Relaxed surfaces of Ba3GeO5 (I4/mcm)

Miller indices refer to the conventional cell with roughly a = 7.4 Å, c = 11.7 Å. A slab's termination, or an adsorbate's site, needn't be the most stable one. Unless it was free, the lattice is the bulk crystal's, which may come from another functional.

A (112) slab (18 Ba, 6 Ge and 30 O atoms), relaxed in r2SCAN:
54
Lattice="7.7867 0 0 0 10.3503 0 0 0 27.4004" pbc="T T F"
Ba 5.382 0.723 8.203
O 7.577 2.616 8.231
Ba 0.738 5.117 8.318
O 6.325 9.078 9.137
Ba 3.907 7.524 9.315
O 6.391 6.303 9.408
O 1.183 7.611 9.372
O 2.911 5.071 9.509
O 3.663 0.074 9.768
Ge 7.271 7.779 9.818
Ge 7.299 2.561 9.949
O 5.563 2.442 10.249
Ba 2.958 2.611 10.338
O 0.211 3.994 10.718
O 0.295 1.238 10.793
O 7.338 7.932 11.579
Ba 1.749 9.673 11.579
Ba 5.708 5.101 11.779
Ba 1.68 5.895 11.811
Ba 5.671 0.002 11.888
O 4.084 7.565 11.935
O 3.193 3.978 12.821
O 3.08 1.215 13.036
Ba 0.488 2.517 13.229
O 5.642 2.554 13.479
O 0 0 13.7
Ge 3.903 2.623 13.707
O 0 5.175 13.7
Ge 3.884 7.727 13.694
O 2.145 7.796 13.922
Ba 7.298 7.833 14.171
O 4.707 9.135 14.365
O 4.594 6.372 14.579
O 3.703 2.785 15.465
Ba 2.115 10.348 15.513
Ba 6.106 4.455 15.589
Ba 2.079 5.249 15.621
Ba 6.037 0.677 15.822
O 0.449 2.419 15.821
O 7.491 9.112 16.607
O 7.575 6.356 16.682
Ba 4.829 7.739 17.062
O 2.223 7.908 17.152
Ge 0.488 7.789 17.451
Ge 0.516 2.571 17.583
O 4.124 10.276 17.632
O 4.876 5.279 17.891
O 6.604 2.739 18.028
O 1.396 4.047 17.993
Ba 3.88 2.826 18.085
O 1.462 1.272 18.264
Ba 7.049 5.233 19.083
O 0.21 7.734 19.17
Ba 2.405 9.627 19.197

A (101) slab (24 Ba, 8 Ge and 40 O atoms), relaxed in r2SCAN with the first 30 atoms held:
72
Lattice="7.7867 0 0 -0.9078 12.9204 0 0 0 28.1904" pbc="T T F"
Ba 4.817 4.22 12.124
Ba 0.469 10.68 12.124
O 2.184 4.1 12.284
O 5.624 10.56 12.284
Ba 6.521 0.674 12.546
Ge 0.454 3.904 12.546
Ba 2.174 7.134 12.546
Ge 3.893 10.364 12.546
O -0.349 5.449 12.809
O 3.09 11.909 12.809
Ba 2.627 1.24 12.969
Ba 6.067 7.7 12.969
O 0.33 2.852 13.954
O 3.77 9.313 13.954
O 4.347 5.977 14.095
O 0 12.437 14.095
O 4.925 2.641 14.237
O 0.578 9.101 14.237
Ba 2.627 4.254 15.221
Ba 6.067 10.714 15.221
O 5.604 0.044 15.382
O 1.257 6.505 15.382
Ge 4.801 1.59 15.644
Ba 6.521 4.82 15.644
Ge 0.454 8.05 15.644
Ba 2.174 11.28 15.644
O 3.071 1.393 15.907
O 6.51 7.854 15.907
Ba 0.438 1.274 16.067
Ba 3.878 7.734 16.067
O 3.581 10.642 8.337
O 0.78 1.339 8.514
O 4.461 7.553 8.478
Ba 2.034 8.965 8.724
Ba 6.095 2.407 9.031
O 4.709 4.648 9.186
O 0.211 11.275 9.221
Ba 5.595 9.813 9.401
O 2.172 6.04 9.548
Ge 3.949 6.234 9.48
Ge -0.451 12.878 9.55
Ba 2.257 3.16 9.675
Ba 2.871 12.357 9.823
Ba 7.313 6.14 9.87
O 5.587 12.825 9.868
O 4.237 1.933 10.711
O -0.055 8.188 10.889
O 1.222 0.369 11.107
O 7.465 3.3 11.066
O 4.561 6.627 11.112
O 3.031 9.657 11.18
O 1.316 8.757 17.01
O 5.577 2.194 17.124
O 4.033 5.124 17.083
O -0.214 11.787 17.079
O 4.402 10.226 17.302
O 1.018 3.561 17.479
O 6.547 5.589 18.322
Ba 4.821 12.274 18.32
Ba 1.476 6.057 18.367
Ba 2.998 2.334 18.515
Ge 4.798 5.536 18.641
O 2.175 12.374 18.643
Ge 0.398 12.18 18.711
Ba 6.539 8.601 18.789
O 0.546 0.846 19.005
O 4.136 7.139 18.97
Ba 6.947 3.087 19.159
Ba 2.313 9.449 19.466
O 4.475 4.155 19.677
O -0.114 10.861 19.712
O 0.767 7.772 19.854

A (100) slab (18 Ba, 6 Ge and 30 O atoms), relaxed in r2SCAN with the first 18 atoms held:
54
Lattice="7.3187 0 0 0 11.6362 0 0 0 27.777" pbc="T T F"
Ba 1.33 0 12.558
Ba 5.989 5.818 12.558
O 6.332 1.834 12.902
O 0.986 3.984 12.902
O 0.986 7.652 12.902
O 6.332 9.802 12.902
O 3.659 0 13.889
Ge 0 2.909 13.889
Ba 3.659 2.909 13.889
O 3.659 5.818 13.889
Ge 0 8.727 13.889
Ba 3.659 8.727 13.889
O 0.986 1.834 14.875
O 6.332 3.984 14.875
O 6.332 7.652 14.875
O 0.986 9.802 14.875
Ba 5.989 0 15.219
Ba 1.33 5.818 15.219
Ba 5.886 0 8.279
Ba 1.432 5.818 8.279
O 4.87 2.003 9.323
O 2.448 3.815 9.323
O 2.448 7.821 9.323
O 4.87 9.633 9.323
O 7.173 0 10.163
Ge 3.659 2.909 10.243
O 0.146 5.818 10.163
Ge 3.659 8.727 10.243
Ba 0 2.909 10.507
Ba 0 8.727 10.507
O 2.76 1.822 11.314
O 4.559 3.996 11.314
O 4.559 7.64 11.314
O 2.76 9.815 11.314
Ba 4.805 0 11.583
Ba 2.514 5.818 11.583
Ba 2.514 0 16.194
Ba 4.805 5.818 16.194
O 4.559 1.822 16.463
O 2.76 3.996 16.463
O 2.76 7.64 16.463
O 4.559 9.815 16.463
Ba 0 2.909 17.27
Ba 0 8.727 17.27
Ge 3.659 2.909 17.534
Ge 3.659 8.727 17.534
O 0.146 0 17.615
O 7.173 5.818 17.615
O 2.448 2.003 18.454
O 4.87 3.815 18.454
O 4.87 7.821 18.454
O 2.448 9.633 18.454
Ba 1.432 0 19.498
Ba 5.886 5.818 19.498

A (111) slab (30 Ba, 10 Ge and 50 O atoms), relaxed in r2SCAN with the first 40 atoms held:
90
Lattice="10.3503 0 0 -5.1751 12.7351 0 0 0 29.2967" pbc="T T F"
O 0 5.316 12.284
O 5.175 5.316 12.284
Ba 0.706 11.684 12.284
Ba 4.469 11.684 12.284
O 2.588 3.156 12.629
O 2.588 9.441 12.813
Ba 7.763 5.029 12.929
O 1.193 0.624 13.029
O 3.983 0.624 13.029
Ge 2.588 1.607 13.466
Ge 7.763 1.607 13.466
Ba 0 7.974 13.466
Ba 5.175 7.974 13.466
O 6.368 2.589 13.903
O 9.158 2.589 13.903
Ba -2.588 10.919 14.003
O 2.588 6.507 14.119
O 7.763 0.057 14.304
Ba 0.706 4.265 14.648
Ba 4.469 4.265 14.648
O 0 10.632 14.648
O 5.175 10.632 14.648
O -2.588 8.472 14.993
O 2.588 2.022 15.178
Ba 2.588 10.345 15.294
O -1.193 5.94 15.394
O 6.368 5.94 15.394
Ba 0 0.555 15.831
Ba 5.175 0.555 15.831
Ge -2.588 6.923 15.831
Ge 2.588 6.923 15.831
O 1.193 7.905 16.267
O 3.983 7.905 16.267
Ba 7.763 3.5 16.367
O -2.588 11.823 16.483
O 2.588 5.373 16.668
O 0 3.213 17.013
O 5.175 3.213 17.013
Ba -0.706 9.581 17.013
Ba 5.881 9.581 17.013
O 7.484 5.421 8.192
O 7.081 2.404 8.67
Ge 7.945 3.903 8.908
O -0.644 3.82 9.042
Ba 8.206 0.202 9.096
Ba 0.031 10.155 9.159
O -2.245 8.788 9.422
Ba -0.711 6.326 9.91
Ba 5.999 6.558 9.92
O -0.224 12.448 9.918
O 0.061 0.353 10.113
O 2.489 10.516 10.227
Ba -2.762 12.392 10.533
O 7.492 4.271 10.63
O 1.171 8.011 10.676
O 3.978 7.907 10.881
Ba 5.562 2.484 10.982
Ge 2.608 8.972 11.093
Ge -2.512 9.064 11.128
Ba -0.127 2.657 11.272
O -3.851 10.088 11.628
O 7.754 1.173 11.743
Ba 2.644 5.657 11.702
O -1.101 9.944 11.721
O -2.633 7.452 11.841
O 7.809 1.078 17.456
Ba 2.531 2.872 17.595
O -2.578 7.356 17.553
O 1.101 11.32 17.576
O 3.851 11.176 17.668
Ba 5.302 5.873 18.025
Ge 2.512 12.2 18.169
Ge -2.608 12.293 18.204
Ba -0.387 6.045 18.315
O 1.197 0.622 18.416
O 4.004 0.518 18.621
O 8.034 4.258 18.667
Ba 2.762 8.872 18.763
O -2.489 10.748 19.07
O 5.114 8.176 19.184
Ba 9.526 1.971 19.377
Ba 5.886 2.203 19.386
O 0.224 8.816 19.379
O 2.245 12.476 19.875
Ba -0.031 11.109 20.138
Ba -3.031 8.327 20.201
O 5.819 4.709 20.255
Ge 7.58 4.626 20.388
O -1.906 6.125 20.627
O 8.042 3.108 21.104

A (211) slab (24 Ba, 8 Ge and 40 O atoms), relaxed in r2SCAN with the first 25 atoms held:
72
Lattice="7.7867 0 0 -2.5317 12.7024 0 0 0 28.7933" pbc="T T F"
O -0.369 11.947 12.167
Ba 4.786 12.13 12.249
Ba 2.627 5.009 12.679
O 0.908 7.063 12.821
Ba -0.812 9.116 12.964
Ba 4.817 1.995 13.394
O 2.184 2.178 13.475
Ge 0.454 2.477 13.609
Ba 3.081 8.828 13.609
O 2.165 11.732 13.599
O 5.604 7.229 14.202
O 0.33 4.082 14.325
O 5.255 10.594 14.397
O 4.925 4.404 14.469
O 7.437 1.256 14.592
Ge 4.801 6.008 15.184
O 0.558 9.455 15.195
Ba -0.358 12.36 15.184
O 3.071 6.308 15.318
Ba 0.438 6.49 15.399
Ba 3.535 12.072 15.829
O 4.347 1.423 15.972
Ba 2.627 3.476 16.115
Ba 5.724 9.058 16.545
O 3.092 9.24 16.626
O 1.585 5.658 8.204
O 0.939 2.773 8.742
O 3.852 8.337 8.933
Ge 0.596 4.475 9.009
O 6.615 4.625 9.047
Ba 4.105 5.207 8.974
Ba 3.153 10.805 9.219
O 5.08 12.216 9.547
Ba -0.905 10.688 9.646
Ba 6.318 2.054 9.717
Ba 1.321 7.427 10.228
O -1.212 8.108 10.182
Ge 4.823 8.164 10.382
Ba 2.245 1.892 10.712
O 1.089 4.791 10.721
O 4.239 3.431 10.845
O 4.621 0.07 10.876
O 4.157 6.775 11.231
O 4.659 9.721 11.23
O 1.423 10.062 11.185
O -0.355 2.321 12.017
Ge 1.358 11.633 12.038
Ba 6.591 5.278 12.158
O 5.655 6.157 16.705
Ge 1.388 9.612 16.763
Ba 6.39 3.146 16.938
O 1.142 11.276 17.216
O -1.893 11.599 17.249
O 1.252 1.769 17.48
O 1.017 5.117 17.737
O 0.608 8.416 17.807
O 4.081 3.764 18.07
Ge 0.478 0.367 18.215
Ba 3.064 6.804 18.186
O 6.531 0.635 18.272
Ba 4.014 0.814 18.889
O 5.349 8.707 19.044
Ba -1.087 6.543 19.16
O 6.406 3.853 19.628
Ba -0.164 10.414 19.578
Ba 1.233 3.349 19.693
O 1.219 0.087 19.77
Ge 4.637 4.033 19.767
Ba 4.15 10.811 19.962
O 4.326 5.727 20.083
O 1.935 11.26 20.206
O 3.658 2.865 20.6

A (111) slab (30 Ba, 10 Ge and 50 O atoms), relaxed in r2SCAN with the first 32 atoms held:
90
Lattice="10.3503 0 0 -5.1751 12.7351 0 0 0 27.6214" pbc="T T F"
O -2.588 8.472 11.791
O 2.588 2.022 11.976
Ba 2.588 10.345 12.092
O -1.193 5.94 12.192
O 6.368 5.94 12.192
Ba 0 0.555 12.629
Ba 5.175 0.555 12.629
Ge -2.588 6.923 12.629
Ge 2.588 6.923 12.629
O 1.193 7.905 13.065
O 3.983 7.905 13.065
Ba 7.763 3.5 13.165
O -2.588 11.823 13.281
O 2.588 5.373 13.466
O 0 3.213 13.811
O 5.175 3.213 13.811
Ba -0.706 9.581 13.811
Ba 5.881 9.581 13.811
O 7.763 1.053 14.155
O -2.588 7.338 14.34
Ba 2.588 2.926 14.456
O 1.193 11.256 14.556
O 3.983 11.256 14.556
Ba 0 5.871 14.993
Ba 5.175 5.871 14.993
Ge -2.588 12.239 14.993
Ge 2.588 12.239 14.993
O 1.193 0.486 15.43
O 3.983 0.486 15.43
Ba 2.588 8.816 15.53
O 7.763 4.404 15.646
O -2.588 10.689 15.831
O -2.937 7.229 8.255
Ge -2.657 8.882 8.254
Ba 5.106 2.498 8.382
Ba 2.461 5.397 8.511
O -1.129 9.58 8.526
O -4.007 9.887 8.507
O 7.425 1.125 8.603
O 5.072 4.817 8.99
Ba 0.756 11.41 9.172
Ba 4.456 11.662 9.154
O 0.113 5.649 9.294
O 2.579 3.02 9.369
Ba 7.902 5.074 9.518
O 2.685 9.751 9.593
O 3.957 0.55 9.868
O 1.12 0.473 10.137
Ge 2.52 1.504 10.279
Ge 7.713 1.574 10.28
Ba 4.933 8.142 10.335
Ba 0.149 7.889 10.419
O 8.99 2.697 10.72
O 6.265 2.438 10.845
Ba -2.576 10.985 10.8
O 2.653 6.543 10.896
O 7.93 0.031 11.11
Ba 0.657 4.138 11.423
O 5.182 10.53 11.422
Ba 4.479 4.262 11.525
O 0.04 10.72 11.452
Ba 5.872 2.164 16.097
Ba -0.657 2.288 16.199
O 5.135 8.441 16.17
O -0.007 8.631 16.2
O 2.421 6.395 16.511
O 2.522 12.618 16.725
O 4.085 3.989 16.777
Ba -2.599 8.176 16.822
O 1.36 3.729 16.902
Ba 5.026 11.272 17.203
Ge 2.637 4.852 17.341
Ge 7.83 4.922 17.342
Ba 0.242 11.019 17.286
O -1.12 5.953 17.485
O 6.394 5.876 17.753
O 2.491 9.41 18.028
Ba 2.448 1.352 18.103
O -0.113 0.777 18.327
O 7.771 3.406 18.252
Ba 4.419 7.751 18.45
Ba 0.719 7.499 18.467
O 5.278 1.609 18.632
O 2.925 5.301 19.018
Ba 7.889 1.029 19.11
O -1.168 9.274 19.115
O 6.304 9.582 19.096
Ba 5.244 3.928 19.239
Ge -2.519 10.279 19.367
O -2.239 11.932 19.367

A (100) slab (18 Ba, 6 Ge and 30 O atoms), relaxed in r2SCAN with the first 18 atoms held:
54
Lattice="7.3187 0 0 0 11.6362 0 0 0 25.7792" pbc="T T F"
Ba 2.329 0 11.559
Ba 4.99 5.818 11.559
O 4.646 1.834 11.903
O 2.673 3.984 11.903
O 2.673 7.652 11.903
O 4.646 9.802 11.903
O 0 0 12.89
Ba 0 2.909 12.89
Ge 3.659 2.909 12.89
O 0 5.818 12.89
Ba 0 8.727 12.89
Ge 3.659 8.727 12.89
O 2.673 1.834 13.876
O 4.646 3.984 13.876
O 4.646 7.652 13.876
O 2.673 9.802 13.876
Ba 4.99 0 14.22
Ba 2.329 5.818 14.22
Ba 1.159 0 8.047
Ba 6.16 5.818 8.047
O 6.089 2.033 8.369
O 1.23 3.785 8.369
O 1.23 7.851 8.369
O 6.089 9.603 8.369
O 3.239 0 9.127
O 4.08 5.818 9.127
Ge 0 2.909 9.252
Ba 3.659 2.909 9.297
Ge 0 8.727 9.252
Ba 3.659 8.727 9.297
O 0.815 1.674 10.231
O 6.504 4.144 10.231
O 6.504 7.492 10.231
O 0.815 9.962 10.231
Ba 5.892 0 10.466
Ba 1.427 5.818 10.466
Ba 1.427 0 15.314
Ba 5.892 5.818 15.314
O 6.504 1.674 15.548
O 0.815 4.144 15.548
O 0.815 7.492 15.548
O 6.504 9.962 15.548
Ge 0 2.909 16.528
Ba 3.659 2.909 16.482
Ge 0 8.727 16.528
Ba 3.659 8.727 16.482
O 4.08 0 16.652
O 3.239 5.818 16.652
O 1.23 2.033 17.41
O 6.089 3.785 17.41
O 6.089 7.851 17.41
O 1.23 9.603 17.41
Ba 6.16 0 17.733
Ba 1.159 5.818 17.733
